Relaxed structures from a DFT study of one Ne atom in phosphosilicate glass with one P to eight Si (modelled as Si32P4O74)

They can include metastable forms, forms that only their symmetry keeps from distorting, and reference structures, such as a clean host or a free molecule. Many lattices were held, and may come from another functional. Learned potentials proposed many of the starting structures, and made any amorphous part.

A cell of the film with one added Ne (1 Ne, 74 O, 4 P and 32 Si atoms), relaxed in r2SCAN+rVV10:
111
Lattice="12.0731 -0.0934 -0.0073 -0.094 11.4388 0.0469 -0.0072 0.0464 11.8446" pbc="T T T"
O 0.374 0.663 0.128
O 3.019 1.069 0.098
Si 4.086 5.949 0.177
O 5.562 1.668 0.289
O 1.313 3.094 0.343
Si 8.552 10.188 0.412
O 9.92 11.028 0.358
Si 7.134 1.414 0.456
O 7.595 4.829 0.466
O 7.317 11.235 0.547
Si 1.594 1.531 0.666
Si 1.434 4.633 0.748
O 4.019 9.883 0.743
O 9.979 2.74 0.799
P 6.948 6.092 0.783
O 2.994 5.025 0.916
O 5.42 6.006 1.131
O 8.591 9.242 1.73
O 7.628 2.172 1.813
O 7.589 6.806 2.035
O 6.038 8.837 2.044
Si 9.14 2.633 2.192
O 0.688 4.832 2.195
Si 4.648 9.615 2.184
O 1.58 1.281 2.254
O 0.721 7.399 2.371
Si 7.493 8.372 2.526
O 9.37 4.016 3.023
O 4.895 11.035 2.95
P 0.548 6.132 3.063
O 3.662 8.698 3.102
O 9.642 1.463 3.18
Si 1.109 0.37 3.477
O 1.794 10.415 3.588
O 11.527 11.322 3.574
Ne 6.447 4.453 3.726
O 11.214 5.849 3.726
O 7.69 8.537 4.123
Si 10.258 0.405 4.209
Si 10.292 4.588 4.218
O 1.612 5.863 4.2
Si 2.79 9.387 4.291
O 9.143 10.646 4.578
Si 5.036 11.152 4.563
O 1.515 1.302 4.73
O 11.316 3.467 4.803
O 4.797 1.259 4.945
O 6.526 10.761 5.004
Si 7.861 9.839 5.107
O 1.997 8.298 5.184
O 3.877 10.209 5.209
Si 2.351 6.728 5.363
O 3.984 6.651 5.351
O 9.36 5.082 5.452
O 10.601 1.096 5.641
Si 11.187 2.519 6.126
O 5.081 3.362 6.161
Si 1.68 1.415 6.301
P 4.667 1.876 6.379
O 6.074 5.698 6.619
Si 4.973 6.87 6.631
O 3.14 2.003 6.665
O 5.783 8.247 6.701
O 8.023 9.43 6.676
O 7.621 3.616 6.833
O 1.828 6.089 6.76
O 0.542 2.399 6.867
Si 9.054 4.36 6.877
O 1.456 11.321 6.925
Si 6.147 4.171 7.115
O 10.185 3.238 7.161
O 5.42 1.193 7.423
Si 6.85 8.958 7.704
O 4.026 6.838 7.953
O 9.054 5.418 8.087
O 3.475 10.537 8.072
Si 2.657 5.989 8.154
P 1.989 10.923 8.342
O 6.095 10.173 8.448
O 3.11 4.481 8.533
O 5.726 4.072 8.665
O 1.24 9.581 8.661
O 7.404 7.979 8.879
Si 4.698 10.464 9.181
O 1.905 0.534 9.301
O 11.371 5.623 9.306
O 1.804 6.6 9.358
Si 4.362 4.155 9.534
Si 9.78 5.426 9.534
O 4.825 0.286 10.107
O 4.291 9.176 10.093
Si 0.424 6.466 10.18
Si 0.597 9.421 10.19
O 4.047 2.79 10.27
O 9.586 4.02 10.282
O 9.206 6.72 10.327
O 11.495 10.421 10.253
O 10.507 1.517 10.4
Si 8.017 7.811 10.37
O 11.994 7.887 10.409
O 4.507 5.365 10.602
O 8.425 9.268 10.944
Si 11.137 0.217 11.147
Si 4.338 1.449 11.102
O 7.996 2.05 11.056
Si 9.511 2.63 11.076
O 1.861 9.516 11.197
Si 3.383 9.01 11.419
O 0.692 5.633 11.528
O 6.928 7.21 11.458
O 3.451 7.46 11.851

A cell of the film with one added Ne (1 Ne, 74 O, 4 P and 32 Si atoms), relaxed in r2SCAN+rVV10:
111
Lattice="12.0731 -0.0934 -0.0073 -0.094 11.4388 0.0469 -0.0072 0.0464 11.8446" pbc="T T T"
O 0.377 0.661 0.137
O 3.022 1.068 0.096
Si 4.09 5.949 0.176
O 5.565 1.67 0.288
O 1.315 3.094 0.343
Si 8.553 10.19 0.412
O 9.922 11.029 0.36
Si 7.136 1.417 0.458
O 7.598 4.833 0.461
O 7.319 11.238 0.551
Si 1.599 1.532 0.668
Si 1.436 4.634 0.748
O 4.027 9.882 0.741
O 9.978 2.745 0.809
P 6.951 6.094 0.783
O 2.996 5.026 0.913
O 5.423 6.006 1.13
O 8.591 9.241 1.728
O 7.625 2.176 1.816
O 7.59 6.804 2.038
O 6.04 8.835 2.053
Si 9.136 2.636 2.2
O 0.692 4.831 2.196
Si 4.65 9.614 2.186
O 1.592 1.284 2.256
O 0.723 7.398 2.371
Si 7.497 8.371 2.529
O 9.36 4.018 3.034
O 4.898 11.034 2.953
P 0.55 6.132 3.064
O 3.658 8.7 3.1
O 9.635 1.466 3.19
Si 1.114 0.378 3.481
O 1.795 10.421 3.598
O 11.531 11.335 3.575
O 11.213 5.849 3.723
O 7.701 8.538 4.124
Si 10.261 0.411 4.215
Si 10.291 4.591 4.222
O 1.61 5.863 4.204
Si 2.791 9.388 4.293
O 9.152 10.647 4.585
Si 5.041 11.148 4.566
O 1.521 1.312 4.732
O 11.315 3.469 4.805
O 4.8 1.253 4.949
O 6.533 10.759 5.005
Si 7.868 9.839 5.11
O 1.997 8.299 5.185
O 3.883 10.202 5.21
Si 2.351 6.729 5.365
O 3.984 6.653 5.352
O 9.367 5.09 5.46
O 10.606 1.1 5.647
Si 11.192 2.525 6.131
O 5.092 3.36 6.153
Si 1.686 1.423 6.304
P 4.674 1.876 6.38
O 6.076 5.697 6.616
Si 4.975 6.869 6.631
O 3.147 2.007 6.668
O 5.787 8.245 6.701
O 8.028 9.425 6.678
O 7.628 3.618 6.835
O 1.828 6.092 6.763
O 0.549 2.407 6.869
Si 9.059 4.365 6.883
O 1.459 11.328 6.926
Si 6.151 4.171 7.113
O 10.194 3.246 7.167
O 5.428 1.197 7.426
Si 6.853 8.956 7.704
O 4.029 6.837 7.953
Ne 8.466 0.794 8.084
O 9.054 5.421 8.095
O 3.478 10.543 8.072
Si 2.659 5.99 8.156
P 1.992 10.929 8.343
O 6.096 10.172 8.445
O 3.112 4.481 8.532
O 5.727 4.071 8.662
O 1.243 9.586 8.662
O 7.406 7.978 8.881
Si 4.701 10.465 9.18
O 1.906 0.539 9.302
O 11.372 5.628 9.308
O 1.808 6.601 9.361
Si 4.364 4.155 9.532
Si 9.783 5.43 9.54
O 4.831 0.287 10.106
O 4.293 9.177 10.091
Si 0.427 6.469 10.182
Si 0.601 9.425 10.192
O 4.049 2.79 10.269
O 9.591 4.024 10.289
O 9.209 6.725 10.333
O 11.499 10.426 10.256
O 10.515 1.524 10.411
Si 8.019 7.815 10.372
O 11.999 7.891 10.411
O 4.51 5.365 10.601
O 8.426 9.275 10.941
Si 4.342 1.45 11.101
O 8.001 2.053 11.061
Si 9.516 2.634 11.084
Si 11.141 0.22 11.152
O 1.866 9.519 11.198
Si 3.387 9.011 11.418
O 0.692 5.634 11.53
O 6.93 7.218 11.463
O 3.455 7.461 11.85

A cell of the film with one added Ne (1 Ne, 74 O, 4 P and 32 Si atoms), relaxed in r2SCAN+rVV10:
111
Lattice="12.0731 -0.0934 -0.0073 -0.094 11.4388 0.0469 -0.0072 0.0464 11.8446" pbc="T T T"
O 0.384 0.691 0.13
O 3.03 1.09 0.113
Si 4.104 5.975 0.193
O 5.574 1.685 0.314
O 1.326 3.117 0.362
Si 8.568 10.208 0.427
O 9.934 11.051 0.371
Si 7.146 1.432 0.474
O 7.608 4.85 0.485
O 7.331 11.254 0.562
Si 1.604 1.553 0.679
O 9.99 2.764 0.804
Si 1.45 4.656 0.769
P 6.963 6.115 0.8
O 4.022 9.908 0.77
O 3.011 5.046 0.925
O 5.435 6.031 1.15
O 8.611 9.265 1.748
O 7.646 2.188 1.83
O 6.057 8.866 2.049
O 7.604 6.83 2.052
Si 9.159 2.651 2.201
O 0.718 4.849 2.224
Si 4.666 9.638 2.204
O 1.583 1.295 2.265
O 0.751 7.417 2.395
Si 7.509 8.398 2.541
O 9.386 4.033 3.034
O 4.914 11.06 2.969
P 0.57 6.152 3.088
O 3.694 8.717 3.132
O 9.672 1.48 3.183
Si 1.124 0.382 3.491
O 1.815 10.429 3.594
O 11.545 11.328 3.601
Ne 6.372 4.463 3.681
O 11.228 5.872 3.735
O 7.699 8.564 4.138
Si 10.274 0.424 4.222
Si 10.308 4.609 4.228
O 1.62 5.884 4.237
Si 2.811 9.41 4.311
O 9.153 10.671 4.592
Si 5.051 11.182 4.581
O 1.537 1.315 4.742
O 11.334 3.49 4.814
O 4.816 1.29 4.958
O 6.539 10.788 5.026
Si 7.872 9.864 5.125
O 2.018 8.323 5.207
O 3.889 10.243 5.229
O 3.996 6.668 5.38
Si 2.364 6.753 5.394
O 9.375 5.104 5.46
O 10.612 1.122 5.652
Si 11.203 2.543 6.137
O 5.098 3.387 6.186
Si 1.697 1.434 6.314
P 4.684 1.9 6.395
O 3.156 2.026 6.678
O 6.086 5.723 6.654
Si 4.985 6.895 6.659
O 5.797 8.272 6.719
O 8.037 9.454 6.693
O 1.838 6.123 6.794
O 0.559 2.418 6.875
O 7.64 3.643 6.85
Si 9.073 4.386 6.888
O 1.473 11.34 6.941
Si 6.165 4.194 7.14
O 10.205 3.264 7.173
O 5.434 1.209 7.436
Si 6.865 8.982 7.722
O 4.038 6.875 7.981
O 9.079 5.449 8.094
O 3.492 10.556 8.092
Si 2.675 6.016 8.183
P 2.005 10.942 8.358
O 3.14 4.508 8.547
O 6.111 10.196 8.47
O 5.752 4.084 8.692
O 1.256 9.6 8.677
O 7.419 8.001 8.895
Si 4.714 10.49 9.201
O 1.918 0.554 9.316
O 11.388 5.638 9.33
O 1.823 6.611 9.395
Si 9.796 5.447 9.546
Si 4.385 4.18 9.555
O 4.84 0.319 10.12
O 4.307 9.207 10.12
Si 0.437 6.486 10.207
Si 0.609 9.442 10.205
O 4.061 2.821 10.3
O 9.588 4.038 10.286
O 9.221 6.74 10.341
O 11.506 10.442 10.263
O 10.51 1.535 10.406
Si 8.033 7.831 10.386
O -0.067 8.001 10.431
O 4.53 5.395 10.617
O 8.442 9.288 10.96
Si 4.351 1.474 11.123
O 8.002 2.07 11.071
Si 9.517 2.65 11.084
Si 11.147 0.24 11.154
O 1.871 9.537 11.214
Si 3.393 9.036 11.441
O 6.944 7.231 11.475
O 0.695 5.659 11.562
O 3.466 7.485 11.871

A cell of the film with one added Ne (1 Ne, 74 O, 4 P and 32 Si atoms), relaxed in r2SCAN+rVV10:
111
Lattice="12.0731 -0.0934 -0.0073 -0.094 11.4388 0.0469 -0.0072 0.0464 11.8446" pbc="T T T"
O 0.344 0.659 0.115
O 2.989 1.062 0.084
Si 4.06 5.942 0.163
O 5.532 1.658 0.28
O 1.283 3.089 0.332
O 9.892 11.02 0.346
Si 7.104 1.406 0.447
Si 8.524 10.18 0.4
O 7.568 4.822 0.451
O 7.289 11.228 0.538
Si 1.565 1.526 0.653
Si 1.406 4.629 0.738
O 3.991 9.874 0.733
O 9.947 2.738 0.789
P 6.921 6.084 0.77
O 2.967 5.018 0.9
O 5.393 5.997 1.117
O 8.562 9.232 1.717
O 7.597 2.164 1.805
O 7.561 6.795 2.025
O 6.01 8.825 2.034
O 1.55 1.275 2.241
Si 9.109 2.626 2.183
O 0.665 4.826 2.188
Si 4.62 9.604 2.174
O 0.695 7.393 2.361
Si 7.466 8.363 2.515
O 4.869 11.024 2.941
O 9.331 4.008 3.019
P 0.519 6.127 3.054
O 3.634 8.688 3.093
O 9.616 1.455 3.167
Si 1.083 0.365 3.466
O 1.77 10.411 3.575
O 11.502 11.315 3.57
O 11.18 5.845 3.707
O 7.668 8.53 4.111
Si 10.232 0.401 4.2
Si 10.261 4.585 4.206
O 1.574 5.858 4.199
Si 2.762 9.38 4.28
O 9.116 10.641 4.57
Si 5.011 11.14 4.554
O 1.492 1.3 4.716
O 11.287 3.465 4.79
O 4.772 1.246 4.935
O 6.5 10.749 4.996
Si 7.837 9.83 5.097
O 1.963 8.295 5.175
O 3.85 10.197 5.199
O 3.95 6.649 5.343
O 9.335 5.083 5.443
Si 2.317 6.725 5.358
O 10.572 1.096 5.63
Si 11.162 2.518 6.114
O 5.065 3.352 6.142
Si 1.657 1.413 6.288
P 4.644 1.868 6.367
O 6.043 5.69 6.604
Si 4.943 6.864 6.621
O 3.117 2.002 6.651
O 5.756 8.239 6.69
O 8 9.419 6.665
O 7.6 3.614 6.825
O 1.797 6.087 6.756
Ne 11.054 7.59 6.81
O 0.519 2.397 6.852
Si 9.031 4.36 6.868
O 1.434 11.318 6.91
Si 6.122 4.165 7.102
O 10.164 3.239 7.151
O 5.394 1.186 7.413
Si 6.825 8.949 7.692
O 4 6.832 7.944
O 9.03 5.419 8.077
Si 2.631 5.983 8.148
O 3.45 10.53 8.061
P 1.964 10.918 8.328
O 6.07 10.166 8.436
O 3.084 4.474 8.52
O 1.213 9.577 8.646
O 5.698 4.063 8.65
O 7.377 7.97 8.868
Si 4.673 10.457 9.169
O 1.88 0.53 9.286
O 11.346 5.614 9.299
O 1.78 6.592 9.354
Si 4.336 4.147 9.521
Si 9.755 5.421 9.524
O 4.798 0.28 10.095
O 4.266 9.17 10.082
Si 0.397 6.461 10.171
Si 0.57 9.417 10.175
O 11.468 10.418 10.239
O 4.02 2.784 10.26
O 9.555 4.015 10.27
O 9.181 6.715 10.319
O 10.474 1.511 10.39
Si 7.991 7.805 10.359
O 11.966 7.883 10.392
O 4.482 5.359 10.588
O 8.397 9.264 10.93
O 7.965 2.044 11.048
Si 11.107 0.212 11.134
Si 4.31 1.442 11.091
Si 9.48 2.626 11.066
O 1.834 9.51 11.182
O 6.902 7.206 11.449
Si 3.356 9.003 11.407
O 0.661 5.632 11.523
O 3.424 7.453 11.838

A cell of the film with one added Ne (1 Ne, 74 O, 4 P and 32 Si atoms), relaxed in r2SCAN+rVV10:
111
Lattice="11.4814 -0.0971 -0.2241 -0.0976 11.6864 0.1578 -0.2229 0.1594 11.5289" pbc="T T T"
O 10.4 3.47 -0.132
Si 5.218 1.027 -0.028
O 9.047 8.357 0.016
Si 3.522 8.196 0.221
O 7.809 3.572 0.316
Si 11.26 2.223 0.388
O 10.246 0.948 0.542
Si 9.205 4.384 0.467
O 8.335 10.87 0.878
O 2.174 0.163 1.054
P 5.896 7.104 1.097
O 3.093 9.442 1.119
O 1.534 4.873 1.216
O 4.327 7.127 1.181
O 6.507 8.427 1.179
O 0.369 8.273 1.361
O 5.498 1.037 1.568
O 10.614 10.435 1.601
P 9.523 11.545 1.665
O 9.505 4.783 1.986
O 0.415 2.719 2.074
Si 2.6 10.607 2.105
O 6.384 6.174 2.237
P 1.462 3.89 2.282
O 2.783 3.079 2.538
Si 0.027 9.357 2.496
O 9.249 0.37 2.815
O 5.268 3.942 2.872
Si 5.086 0.44 3.019
O 1.389 10.054 3.015
O 3.8 11.047 3.06
Si 6.211 5.111 3.465
O 10.719 8.56 3.453
Si 4.041 3.155 3.575
Si 9.234 4.841 3.573
O 1.054 4.48 3.676
O 4.528 1.668 3.931
O 7.67 4.575 3.854
O 6.203 11.377 3.905
O 9.633 6.29 4.146
O 10.138 3.706 4.281
Si 10.608 7.474 4.632
O 5.51 5.723 4.797
Si 0.227 3.729 4.874
O 3.572 3.998 4.866
O 0.777 2.211 4.971
O 3.092 6.673 5.135
O 8.012 9.872 5.175
O 0.547 6.97 5.292
Si 7.008 11.136 5.262
Si 4.063 5.429 5.491
O 7.776 0.835 5.562
O 10.004 8.251 5.898
O 1.927 9.028 5.897
O 10.336 0.92 5.985
Si 1.933 7.412 6.002
Si 0.442 1.284 6.27
O 0.467 4.436 6.309
O 1.149 11.589 6.29
Si 8.641 8.96 6.362
O 6.013 10.761 6.515
Si 8.902 1.373 6.565
O 3.605 10.914 6.676
O 8.74 2.962 6.772
O 7.615 7.778 6.791
Si 2.065 10.361 6.777
O 4.007 5.189 7.092
O 4.678 8.648 7.119
P 4.825 10.096 7.235
Ne 5.498 2.081 7.461
O 2.073 6.903 7.548
O 0.803 2.193 7.591
O 9.014 9.898 7.608
O 8.428 5.374 7.68
Si 0.547 3.798 7.818
O 8.795 0.707 8.049
Si 8.982 3.906 8.067
Si 7.713 6.779 8.053
Si 2.908 5.666 8.213
O 10.597 3.941 8.348
O 1.745 9.987 8.316
O 1.808 4.504 8.559
Si 9.481 11.043 8.628
O 11.083 11.288 8.573
O 6.255 6.531 8.684
O 4.962 10.627 8.7
O 8.636 7.543 9.135
O 8.122 3.307 9.316
O 3.808 6.009 9.532
Si 0.924 10.75 9.476
Si 5.391 5.847 9.849
O 1.984 0.209 9.916
O 5.752 4.284 9.96
O 9.179 10.652 10.14
Si 5.204 10.132 10.233
Si 6.932 3.284 10.423
O 10.898 7.251 10.4
O 6.768 9.818 10.368
O 4.266 8.852 10.547
Si 9.294 7.3 10.574
O 6.208 1.859 10.672
O 0.509 9.744 10.654
O 8.81 5.874 11.117
Si 2.088 1.17 11.206
O 3.547 1.888 11.19
O 0.8 2.164 11.16
O 1.991 7.642 11.153
Si 8.156 9.946 11.164
O 4.773 11.332 11.203
O 5.897 6.49 11.282
Si 0.518 8.273 11.328

A cell of the film with one added Ne (1 Ne, 74 O, 4 P and 32 Si atoms), relaxed in r2SCAN+rVV10:
111
Lattice="11.4814 -0.0971 -0.2241 -0.0976 11.6864 0.1578 -0.2229 0.1594 11.5289" pbc="T T T"
O 10.404 3.469 -0.13
Si 5.224 1.028 -0.031
O 9.056 8.356 0.017
Si 3.53 8.197 0.222
O 7.814 3.573 0.318
Si 11.265 2.224 0.39
O 10.253 0.948 0.545
Si 9.211 4.385 0.468
O 8.344 10.869 0.881
O 2.181 0.163 1.057
P 5.905 7.106 1.098
O 3.102 9.443 1.12
O 1.525 4.885 1.218
O 4.336 7.13 1.184
O 6.517 8.428 1.177
O 0.379 8.272 1.361
O 5.506 1.039 1.565
O 10.625 10.435 1.603
P 9.532 11.543 1.668
O 9.511 4.785 1.988
O 0.418 2.724 2.076
Si 2.609 10.607 2.106
O 6.392 6.176 2.239
P 1.462 3.898 2.282
O 2.786 3.092 2.53
Si 0.037 9.355 2.497
O 9.259 0.367 2.819
O 5.273 3.946 2.869
Si 5.093 0.445 3.016
O 1.399 10.052 3.018
O 3.811 11.048 3.058
Si 6.217 5.112 3.467
O 10.728 8.558 3.453
Si 4.042 3.16 3.57
Si 9.239 4.842 3.575
O 1.057 4.484 3.679
O 4.526 1.671 3.923
O 7.675 4.575 3.855
O 6.214 11.392 3.905
Ne 5.231 8.564 4.044
O 9.636 6.291 4.15
O 10.143 3.707 4.283
Si 10.613 7.474 4.634
O 5.515 5.719 4.8
Si 0.232 3.73 4.877
O 3.574 4 4.863
O 0.783 2.212 4.972
O 3.096 6.672 5.136
O 8.022 9.876 5.172
O 0.551 6.968 5.295
Si 7.015 11.138 5.262
Si 4.066 5.428 5.491
O 7.78 0.835 5.573
O 10.01 8.255 5.898
O 1.93 9.027 5.897
O 10.343 0.92 5.985
Si 1.937 7.411 6.003
Si 0.448 1.284 6.271
O 0.473 4.436 6.312
O 1.157 11.59 6.291
Si 8.647 8.963 6.361
O 6.018 10.749 6.508
Si 8.91 1.374 6.57
O 3.612 10.908 6.673
O 8.75 2.963 6.774
O 7.621 7.781 6.79
Si 2.072 10.361 6.777
O 4.011 5.188 7.092
O 4.68 8.64 7.124
P 4.83 10.088 7.234
O 0.808 2.193 7.592
O 2.078 6.904 7.551
O 9.016 9.901 7.609
O 8.436 5.377 7.68
Si 0.554 3.798 7.82
O 8.807 0.709 8.055
Si 8.99 3.909 8.069
Si 7.719 6.781 8.053
Si 2.914 5.667 8.214
O 1.754 9.988 8.317
O 10.605 3.943 8.352
O 1.814 4.504 8.562
Si 9.489 11.043 8.63
O 11.091 11.284 8.571
O 6.262 6.532 8.684
O 4.973 10.622 8.697
O 8.643 7.544 9.136
O 8.129 3.311 9.318
O 3.814 6.01 9.532
Si 0.931 10.749 9.477
Si 5.397 5.849 9.849
O 1.988 0.209 9.919
O 5.758 4.286 9.961
O 9.188 10.652 10.142
Si 5.213 10.132 10.232
Si 6.938 3.286 10.424
O 10.906 7.25 10.401
O 6.777 9.82 10.37
O 4.274 8.853 10.548
Si 9.302 7.3 10.574
O 6.214 1.861 10.669
O 0.517 9.742 10.655
O 8.817 5.875 11.118
Si 2.093 1.171 11.209
O 3.553 1.889 11.191
O 0.806 2.166 11.164
O 2 7.641 11.155
Si 8.164 9.945 11.166
O 4.779 11.334 11.198
O 5.904 6.491 11.284
Si 0.527 8.271 11.329

A cell of the film with one added Ne (1 Ne, 74 O, 4 P and 32 Si atoms), relaxed in r2SCAN+rVV10:
111
Lattice="11.4814 -0.0971 -0.2241 -0.0976 11.6864 0.1578 -0.2229 0.1594 11.5289" pbc="T T T"
O 10.392 3.463 -0.121
Si 5.22 1.026 -0.027
O 9.072 8.351 0.009
Si 3.534 8.199 0.216
O 7.8 3.582 0.317
Si 11.255 2.221 0.4
Ne 4.066 4.393 0.403
O 10.248 0.942 0.547
Si 9.201 4.385 0.472
O 8.345 10.856 0.882
O 2.17 0.164 1.074
P 5.914 7.102 1.094
O 3.09 9.448 1.101
O 1.463 4.896 1.23
O 4.345 7.146 1.187
O 6.543 8.415 1.187
O 0.385 8.258 1.356
O 5.492 1.041 1.57
O 10.631 10.427 1.591
P 9.534 11.531 1.667
O 9.5 4.783 1.993
O 0.402 2.72 2.091
Si 2.603 10.598 2.107
O 6.386 6.151 2.224
P 1.432 3.907 2.292
O 2.769 3.118 2.529
Si 0.035 9.342 2.487
O 9.264 0.35 2.821
O 5.275 3.922 2.89
Si 5.076 0.442 3.019
O 1.397 10.034 3.017
O 3.812 11.025 3.057
O 10.714 8.546 3.436
Si 6.212 5.102 3.465
Si 4.023 3.159 3.574
Si 9.233 4.837 3.582
O 1.039 4.491 3.692
O 4.481 1.661 3.921
O 7.67 4.571 3.863
O 6.202 11.403 3.914
O 9.635 6.284 4.16
O 10.133 3.699 4.289
Si 10.611 7.474 4.628
O 5.507 5.729 4.787
Si 0.22 3.733 4.889
O 3.562 4.008 4.864
O 0.786 2.221 4.986
O 3.095 6.685 5.128
O 8.015 9.882 5.169
O 0.552 6.978 5.289
Si 7.016 11.149 5.263
Si 4.061 5.438 5.483
O 7.789 0.845 5.566
O 10.017 8.271 5.887
O 1.931 9.039 5.895
O 10.35 0.92 5.991
Si 1.936 7.422 5.997
Si 0.453 1.291 6.283
O 0.458 4.444 6.322
O 1.166 11.6 6.302
Si 8.65 8.969 6.352
O 6.026 10.771 6.518
Si 8.916 1.377 6.57
O 3.618 10.917 6.677
O 8.763 2.966 6.78
O 7.635 7.777 6.778
Si 2.078 10.367 6.78
O 4.011 5.199 7.083
O 4.694 8.652 7.112
P 4.839 10.099 7.234
O 2.078 6.913 7.543
O 0.808 2.203 7.604
O 9.012 9.903 7.605
O 8.427 5.37 7.689
Si 0.553 3.808 7.83
Si 7.729 6.787 8.047
O 8.806 0.709 8.053
Si 8.994 3.908 8.079
Si 2.916 5.679 8.207
O 1.762 9.988 8.319
O 10.607 3.953 8.367
O 1.818 4.517 8.562
Si 9.487 11.042 8.628
O 11.09 11.276 8.568
O 6.267 6.568 8.677
O 4.976 10.626 8.7
O 8.664 7.542 9.126
O 8.14 3.296 9.325
O 3.823 6.027 9.517
Si 0.926 10.737 9.478
Si 5.407 5.866 9.832
O 1.973 0.196 9.935
O 5.783 4.304 9.918
O 9.187 10.653 10.14
Si 5.222 10.13 10.231
Si 6.936 3.293 10.417
O 10.916 7.221 10.402
O 6.783 9.803 10.366
O 4.28 8.853 10.545
Si 9.313 7.29 10.568
O 0.508 9.719 10.643
O 6.198 1.877 10.671
O 8.812 5.872 11.116
Si 2.08 1.161 11.22
O 3.543 1.869 11.189
O 0.802 2.167 11.178
O 2.011 7.63 11.151
Si 8.171 9.936 11.163
O 4.8 11.329 11.205
O 5.905 6.498 11.273
Si 0.533 8.251 11.324

A cell of the film with one added Ne (1 Ne, 74 O, 4 P and 32 Si atoms), relaxed in r2SCAN+rVV10:
111
Lattice="11.4814 -0.0971 -0.2241 -0.0976 11.6864 0.1578 -0.2229 0.1594 11.5289" pbc="T T T"
Si 5.194 1.027 -0.053
O 10.373 3.448 -0.096
O 9.088 8.346 -0.003
Si 3.541 8.193 0.188
O 7.78 3.58 0.304
Si 11.245 2.218 0.442
Si 9.179 4.381 0.474
O 10.231 0.953 0.652
O 8.384 10.823 0.932
O 2.199 0.172 1.096
P 5.906 7.097 1.099
O 3.094 9.452 1.059
O 1.485 4.92 1.222
O 4.336 7.144 1.178
O 6.539 8.409 1.177
O 0.428 8.191 1.354
O 5.463 1.036 1.544
O 10.718 10.376 1.474
P 9.607 11.448 1.707
O 9.455 4.79 1.995
O 0.42 2.75 2.107
Si 2.628 10.582 2.097
O 6.373 6.166 2.245
P 1.454 3.937 2.29
O 2.794 3.152 2.516
Si 0.078 9.304 2.457
Ne 7.725 2.183 2.777
O 9.427 0.121 2.928
O 5.3 3.928 2.911
Si 5.077 0.438 3
O 1.432 9.996 3.004
O 3.841 10.991 3.053
O 10.726 8.568 3.418
Si 6.212 5.127 3.494
Si 4.037 3.164 3.575
Si 9.232 4.87 3.589
O 1.061 4.517 3.694
O 4.475 1.654 3.9
O 7.674 4.637 3.918
O 6.229 11.426 3.88
O 9.651 6.316 4.145
O 10.143 3.727 4.278
Si 10.615 7.509 4.623
O 5.491 5.746 4.808
Si 0.229 3.756 4.884
O 3.571 4 4.873
O 0.789 2.24 4.982
O 3.079 6.68 5.139
O 7.991 9.875 5.172
Si 7.018 11.16 5.243
O 0.548 7.005 5.301
O 7.803 0.851 5.543
Si 4.048 5.436 5.497
O 10.01 8.301 5.879
O 1.942 9.051 5.902
O 10.355 0.933 5.988
Si 1.935 7.435 6.009
Si 0.457 1.306 6.277
O 0.458 4.46 6.323
O 1.167 11.613 6.302
Si 8.634 8.972 6.356
O 6.007 10.817 6.488
Si 8.918 1.382 6.561
O 3.61 10.937 6.699
O 8.755 2.969 6.769
O 7.63 7.769 6.777
Si 2.074 10.38 6.789
O 3.994 5.197 7.097
O 4.709 8.67 7.071
P 4.844 10.117 7.216
O 0.808 2.215 7.601
O 2.077 6.928 7.557
O 8.98 9.902 7.619
O 8.412 5.367 7.683
Si 0.543 3.819 7.83
O 8.8 0.714 8.042
Si 7.718 6.783 8.049
Si 8.981 3.907 8.071
Si 2.903 5.686 8.221
O 1.751 9.991 8.324
O 10.593 3.954 8.363
O 1.798 4.53 8.573
Si 9.47 11.045 8.631
O 11.075 11.265 8.566
O 6.261 6.563 8.691
O 5.012 10.618 8.687
O 8.662 7.535 9.122
O 8.122 3.295 9.315
O 3.812 6.024 9.533
Si 0.905 10.724 9.486
Si 5.396 5.858 9.843
O 5.753 4.291 9.923
O 1.944 0.181 9.958
Si 5.23 10.13 10.224
O 9.176 10.684 10.153
Si 6.919 3.286 10.407
O 10.917 7.189 10.394
O 6.79 9.824 10.396
O 4.301 8.84 10.525
Si 9.314 7.278 10.561
O 0.483 9.691 10.637
O 6.185 1.867 10.654
O 8.804 5.863 11.108
O 2.024 7.625 11.106
Si 2.066 1.158 11.231
O 3.522 1.883 11.167
O 0.773 2.143 11.204
Si 8.184 9.939 11.182
O 4.768 11.331 11.178
O 5.898 6.47 11.291
Si 0.54 8.218 11.309
